Relaxed point defects in Os4B5 (P63/mmc)

Each is one defect in a periodic cell, named by the atoms that it adds and removes. Nearby atoms may have rearranged, and its site needn't be the most stable one. Unless it was free, the lattice is the bulk crystal's, which may come from another functional.

One interstitial H atom (B30HOs24), relaxed in r2SCAN with the lattice free:
55
Lattice="-4.3712 -2.5237 0 4.3712 -2.5237 0 0 0 24.3246" pbc="T T T"
B -1.455 -4.206 0.365
B -2.913 -1.682 0.365
B 0.001 -1.682 0.365
Os -2.915 -3.363 1.79
Os 0.001 -3.367 1.79
Os -1.453 -0.84 1.79
B -1.474 -4.195 3.203
B -2.894 -1.672 3.203
B 0.001 -1.703 3.203
H -4.37 -2.523 4.358
Os -2.88 -3.383 4.646
Os 0.001 -3.327 4.646
Os -1.488 -0.86 4.646
B -1.461 -4.203 6.109
B -2.908 -1.679 6.109
B 0.001 -1.688 6.109
Os -2.914 -3.364 7.501
Os 0.001 -3.366 7.501
Os -1.454 -0.84 7.501
B -1.455 -4.206 8.911
B -2.913 -1.682 8.911
B 0.001 -1.682 8.911
Os -2.913 -3.364 10.345
Os 0.001 -3.365 10.345
Os -1.455 -0.841 10.345
B -1.456 -4.206 11.764
B -2.913 -1.682 11.764
B 0.001 -1.682 11.764
B -2.913 -3.365 12.542
B 0.001 -3.365 12.542
B -1.456 -0.841 12.542
Os -1.456 -4.206 13.961
Os -2.913 -1.682 13.961
Os 0.001 -1.682 13.961
B -2.913 -3.364 15.404
B 0.001 -3.365 15.404
B -1.456 -0.841 15.404
Os -1.456 -4.206 16.807
Os -2.913 -1.682 16.807
Os 0.001 -1.682 16.807
B -2.913 -3.364 18.229
B 0.001 -3.365 18.229
B -1.455 -0.841 18.229
Os -1.456 -4.206 19.651
Os -2.912 -1.682 19.651
Os 0.001 -1.682 19.651
B -2.913 -3.364 21.053
B 0.001 -3.365 21.053
B -1.455 -0.841 21.053
Os -1.456 -4.206 22.496
Os -2.912 -1.682 22.496
Os 0.001 -1.682 22.496
B -2.913 -3.364 23.913
B 0.001 -3.365 23.913
B -1.455 -0.841 23.913
